Relaxed structures: Pm-3m Ba3SnO(110) on P63/mmc Ta2GaC(0001)

2 cells of Ba3SnO(110) on 10 of Ta2GaC(0001), with [001] along [1-100]; the film is strained by +0.7% and −1.4% in the plane and +0.4% along its normal. The learned potential PET-MAD placed the film on the substrate, for up to three pairs of terminations. DFT then relaxed up to 6 Å on each side of the interface, with the rest of the substrate held and the rest of the film rigid, and the same atoms of each slab alone.

The interface (18 Ba, 20 C, 20 Ga, 6 O, 6 Sn and 40 Ta atoms), relaxed in r2SCAN+rVV10:
110
Lattice="0 5.3634 0 -15.4829 0 0 0 0 38.4" pbc="T T F"
Ga -15.481 1.788 6.729
Ga -12.384 1.788 6.729
Ga -9.288 1.788 6.729
Ga -6.191 1.788 6.729
Ga -3.094 1.788 6.729
Ga -13.932 4.469 6.729
Ga -10.836 4.469 6.729
Ga -7.739 4.469 6.729
Ga -4.643 4.469 6.729
Ga -1.546 4.469 6.729
Ta -13.933 0.899 8.854
Ta -10.837 0.899 8.854
Ta -7.74 0.899 8.854
Ta -4.644 0.899 8.854
Ta -1.547 0.899 8.854
Ta -12.385 3.58 8.854
Ta -9.288 3.58 8.854
Ta -6.192 3.58 8.854
Ta -3.095 3.58 8.854
Ta 0.001 3.58 8.854
C -15.481 0.003 10.091
C -12.384 0.003 10.091
C -9.288 0.003 10.091
C -6.191 0.003 10.091
C -3.095 0.003 10.091
C -13.933 2.685 10.091
C -10.836 2.685 10.091
C -7.739 2.685 10.091
C -4.643 2.685 10.091
C -1.546 2.685 10.091
Ta -12.386 1.792 11.348
Ta -9.29 1.792 11.348
Ta -6.193 1.792 11.348
Ta -3.097 1.792 11.348
Ta 0 1.792 11.348
Ta -13.935 4.474 11.348
Ta -10.838 4.474 11.348
Ta -7.741 4.474 11.348
Ta -4.645 4.474 11.348
Ta -1.548 4.474 11.348
Ga -13.935 0.894 13.501
Ga -10.838 0.894 13.501
Ga -7.742 0.894 13.501
Ga -4.645 0.894 13.501
Ga -1.548 0.894 13.501
Ga -12.386 3.576 13.501
Ga -9.29 3.576 13.501
Ga -6.193 3.576 13.501
Ga -3.097 3.576 13.501
Ga 0 3.576 13.501
Ta -6.205 1.786 15.633
Ta -3.09 1.787 15.648
Ta -0.007 1.791 15.636
Ta -4.643 4.47 15.638
Ta -1.547 4.463 15.649
Ta -12.367 1.791 15.675
Ta -9.307 1.779 15.688
Ta -13.919 4.473 15.651
Ta -10.837 4.46 15.706
Ta -7.771 4.466 15.662
C -12.368 0.005 16.939
C -13.948 2.685 16.87
C -7.73 2.667 16.887
C -4.636 2.688 16.865
C -1.563 2.682 16.901
C -6.212 5.361 16.868
C -3.082 5.352 16.88
C -0.018 5.358 16.877
C -10.847 2.694 16.978
C -9.3 5.355 16.972
Ta -13.978 0.905 18.043
Ta -4.646 0.89 18.027
Ta -7.705 0.901 18.109
Ta -1.553 0.896 18.105
Ta -6.181 3.576 18.066
Ta -3.107 3.577 18.131
Ta -0.009 3.577 18.081
Ta -10.84 0.896 18.17
Ta -9.237 3.545 18.158
Ta -12.458 3.572 18.166
Sn -10.824 3.968 20.494
Ba -4.635 1.019 21.049
Ba -13.119 1.216 21.162
Ba -0.571 3.644 21.581
Ba -7.447 3.663 21.694
O -7.361 1.048 22.618
O -15.188 1.265 22.655
Sn -3.783 3.702 22.948
Ba -9.331 0.989 24.116
Ba -1.79 1.046 24.383
Ba -5.748 1.036 24.539
Ba -13.757 1.07 24.669
O -11.423 1.049 26.433
O -3.682 1.049 26.433
Sn -15.295 3.728 26.436
Ba -11.424 3.73 26.433
Sn -7.553 3.728 26.436
Ba -3.683 3.73 26.433
Ba -13.553 1.048 28.175
Ba -5.812 1.048 28.175
Ba -9.618 1.046 28.522
Ba -1.877 1.046 28.522
Sn -11.505 3.727 30.105
Sn -3.764 3.727 30.105
O -14.915 1.047 30.358
O -7.174 1.047 30.358
Ba -15.463 3.73 30.48
Ba -7.721 3.73 30.48
Ba -12.832 1.046 31.792
Ba -5.09 1.046 31.792

The strained slab of Pm-3m Ba3SnO(110) alone (18 Ba, 6 O and 6 Sn atoms), relaxed in r2SCAN+rVV10:
30
Lattice="0 5.3634 0 -15.4829 0 0 0 0 24" pbc="T T F"
Ba -12.858 1.048 6.603
Ba -5.124 1.047 6.605
O -14.933 1.049 8.044
O -7.199 1.047 8.049
Ba -7.8 3.729 7.981
Ba -0.053 3.729 7.979
Sn -11.569 3.729 8.37
Sn -3.829 3.729 8.369
Ba -9.647 1.048 10.037
Ba -1.908 1.048 10.038
Ba -13.569 1.047 10.197
Ba -5.829 1.047 10.197
O -11.479 1.049 12.022
O -3.738 1.049 12.022
Sn -15.351 3.728 12.025
Ba -11.481 3.73 12.022
Sn -7.61 3.728 12.025
Ba -3.739 3.73 12.022
Ba -13.61 1.048 13.764
Ba -5.868 1.048 13.764
Ba -9.675 1.045 14.111
Ba -1.934 1.045 14.111
Sn -11.562 3.727 15.694
Sn -3.82 3.727 15.694
O -14.972 1.047 15.947
O -7.23 1.047 15.947
Ba -7.778 3.73 16.069
Ba -0.036 3.73 16.069
Ba -12.888 1.046 17.381
Ba -5.147 1.046 17.381

The interface (18 Ba, 20 C, 20 Ga, 6 O, 6 Sn and 40 Ta atoms), relaxed in r2SCAN+rVV10:
110
Lattice="0 5.3634 0 -15.4829 0 0 0 0 38.4" pbc="T T F"
Ta -15.479 1.79 7.026
Ta -12.382 1.79 7.026
Ta -9.286 1.79 7.026
Ta -6.189 1.79 7.026
Ta -3.093 1.79 7.026
Ta -13.931 4.471 7.026
Ta -10.834 4.471 7.026
Ta -7.737 4.471 7.026
Ta -4.641 4.471 7.026
Ta -1.544 4.471 7.026
C -15.478 0.001 8.296
C -12.382 0.001 8.296
C -9.285 0.001 8.296
C -6.189 0.001 8.296
C -3.092 0.001 8.296
C -13.93 2.683 8.296
C -10.834 2.683 8.296
C -7.737 2.683 8.296
C -4.64 2.683 8.296
C -1.544 2.683 8.296
Ta -13.933 0.896 9.535
Ta -10.836 0.896 9.535
Ta -7.74 0.896 9.535
Ta -4.643 0.896 9.535
Ta -1.546 0.896 9.535
Ta -15.481 3.577 9.535
Ta -12.384 3.577 9.535
Ta -9.288 3.577 9.535
Ta -6.191 3.577 9.535
Ta -3.095 3.577 9.535
Ga -12.386 1.788 11.667
Ga -9.29 1.788 11.667
Ga -6.193 1.788 11.667
Ga -3.097 1.788 11.667
Ga 0 1.788 11.667
Ga -13.935 4.47 11.667
Ga -10.838 4.47 11.667
Ga -7.742 4.47 11.667
Ga -4.645 4.47 11.667
Ga -1.548 4.47 11.667
Ta -13.95 0.901 13.78
Ta -10.83 0.891 13.786
Ta -7.725 0.882 13.808
Ta -1.575 0.902 13.824
Ta -12.387 3.589 13.788
Ta -9.276 3.578 13.789
Ta -6.172 3.574 13.844
Ta -0.024 3.579 13.798
Ta -4.637 0.886 13.859
Ta -3.116 3.571 13.865
C -0.025 0.006 15.02
C -13.923 2.713 15.009
C -10.865 2.702 15.012
C -12.381 5.358 14.998
C -9.295 5.356 15.039
C -3.116 0.006 15.108
C -7.718 2.674 15.05
C -4.639 2.675 15.127
C -1.555 2.672 15.094
C -6.177 5.33 15.082
Ta -15.442 1.802 16.225
Ta -12.386 1.764 16.198
Ta -9.313 1.806 16.191
Ta -13.942 4.498 16.224
Ta -6.212 1.746 16.274
Ta -10.864 4.48 16.276
Ta -7.746 4.468 16.286
Ta -1.527 4.492 16.284
Ta -3.093 1.768 16.369
Ta -4.65 4.434 16.403
Ga -12.687 3.438 18.304
Ga -7.953 1.039 18.367
Ga -15.383 3.538 18.433
Ga -3.203 0.036 18.533
Ga -0.919 0.865 18.503
Ga -10.69 1.025 18.462
Ga -6.56 3.291 18.523
Ga -9.296 3.636 18.478
Ga -3.995 3.038 19.066
Ga -11.088 2.98 20.154
Ba -13.563 0.578 20.271
Ba -5.729 0.438 20.54
Ba -0.7 3.205 21.613
Ba -8.146 3.088 21.766
O -0.131 0.486 22.246
Sn -4.202 3.085 22.208
O -7.787 0.39 22.327
Sn -12.023 3.201 22.541
Ba -9.929 0.458 23.885
Ba -2.155 0.478 23.888
Ba -13.945 0.484 24.066
Ba -6.152 0.417 24.157
O -11.774 0.457 26.009
O -4.033 0.457 26.009
Ba -11.776 3.138 26.009
Sn -7.905 3.136 26.011
Ba -4.034 3.138 26.009
Sn -0.164 3.136 26.011
Ba -13.905 0.456 27.75
Ba -6.163 0.456 27.75
Ba -9.97 0.453 28.098
Ba -2.229 0.453 28.098
Sn -11.857 3.135 29.681
Sn -4.115 3.135 29.681
O -15.267 0.455 29.934
O -7.525 0.455 29.934
Ba -8.073 3.138 30.055
Ba -0.331 3.138 30.055
Ba -13.184 0.454 31.367
Ba -5.442 0.454 31.367
